Relaxed structures: Fm-3m Pt(100) on P4/nmm Ba2OTe(001)

13 cells of Pt(100) on 4 of Ba2OTe(001), with [05-1] along [100]; the film is strained by +0.5% and +0.5% in the plane and −0.7% along its normal. The learned potential PET-MAD placed the film on the substrate, for up to three pairs of terminations. DFT then relaxed up to 6 Å on each side of the interface, with the rest of the substrate held and the rest of the film rigid, and the same atoms of each slab alone.

The strained slab of Fm-3m Pt(100) alone (Pt78), relaxed in r2SCAN+rVV10:
78
Lattice="10.0835 0 0 0 10.0835 0 0 0 23.04" pbc="T T F"
Pt 8.541 0.193 6.729
Pt 2.336 0.969 6.729
Pt 6.214 1.744 6.729
Pt 0.009 2.52 6.729
Pt 3.887 3.296 6.729
Pt 7.765 4.071 6.729
Pt 1.56 4.847 6.729
Pt 5.438 5.623 6.729
Pt 9.317 6.398 6.729
Pt 3.111 7.174 6.729
Pt 6.99 7.95 6.729
Pt 0.785 8.725 6.729
Pt 4.663 9.501 6.729
Pt 0.396 0.58 8.622
Pt 4.275 1.356 8.622
Pt 8.153 2.131 8.622
Pt 1.948 2.907 8.622
Pt 5.826 3.683 8.622
Pt 9.704 4.458 8.622
Pt 3.499 5.234 8.622
Pt 7.377 6.01 8.621
Pt 1.172 6.785 8.622
Pt 5.05 7.561 8.621
Pt 8.929 8.337 8.621
Pt 2.723 9.112 8.622
Pt 6.601 9.888 8.622
Pt 8.54 0.191 10.553
Pt 2.335 0.967 10.553
Pt 6.213 1.743 10.553
Pt 0.007 2.518 10.553
Pt 3.886 3.294 10.553
Pt 7.764 4.07 10.553
Pt 1.559 4.846 10.553
Pt 5.437 5.622 10.553
Pt 9.315 6.397 10.553
Pt 3.11 7.173 10.553
Pt 6.988 7.948 10.553
Pt 0.783 8.724 10.553
Pt 4.662 9.499 10.553
Pt 0.395 0.579 12.49
Pt 4.274 1.355 12.49
Pt 8.152 2.131 12.49
Pt 1.946 2.906 12.49
Pt 5.825 3.682 12.49
Pt 9.703 4.457 12.49
Pt 3.498 5.233 12.49
Pt 7.376 6.009 12.49
Pt 1.171 6.784 12.49
Pt 5.049 7.56 12.49
Pt 8.927 8.336 12.49
Pt 2.722 9.111 12.49
Pt 6.6 9.887 12.49
Pt 8.541 0.191 14.435
Pt 2.336 0.967 14.435
Pt 6.214 1.743 14.435
Pt 0.009 2.518 14.435
Pt 3.887 3.294 14.435
Pt 7.765 4.07 14.435
Pt 1.56 4.845 14.435
Pt 5.438 5.621 14.435
Pt 9.316 6.397 14.435
Pt 3.111 7.172 14.435
Pt 6.989 7.948 14.435
Pt 0.784 8.723 14.435
Pt 4.662 9.499 14.435
Pt 0.397 0.581 16.332
Pt 4.275 1.356 16.332
Pt 8.153 2.132 16.332
Pt 1.948 2.907 16.332
Pt 5.826 3.683 16.332
Pt 9.704 4.459 16.332
Pt 3.499 5.234 16.332
Pt 7.378 6.01 16.332
Pt 1.172 6.786 16.332
Pt 5.051 7.561 16.332
Pt 8.929 8.337 16.332
Pt 2.724 9.113 16.332
Pt 6.602 9.888 16.332
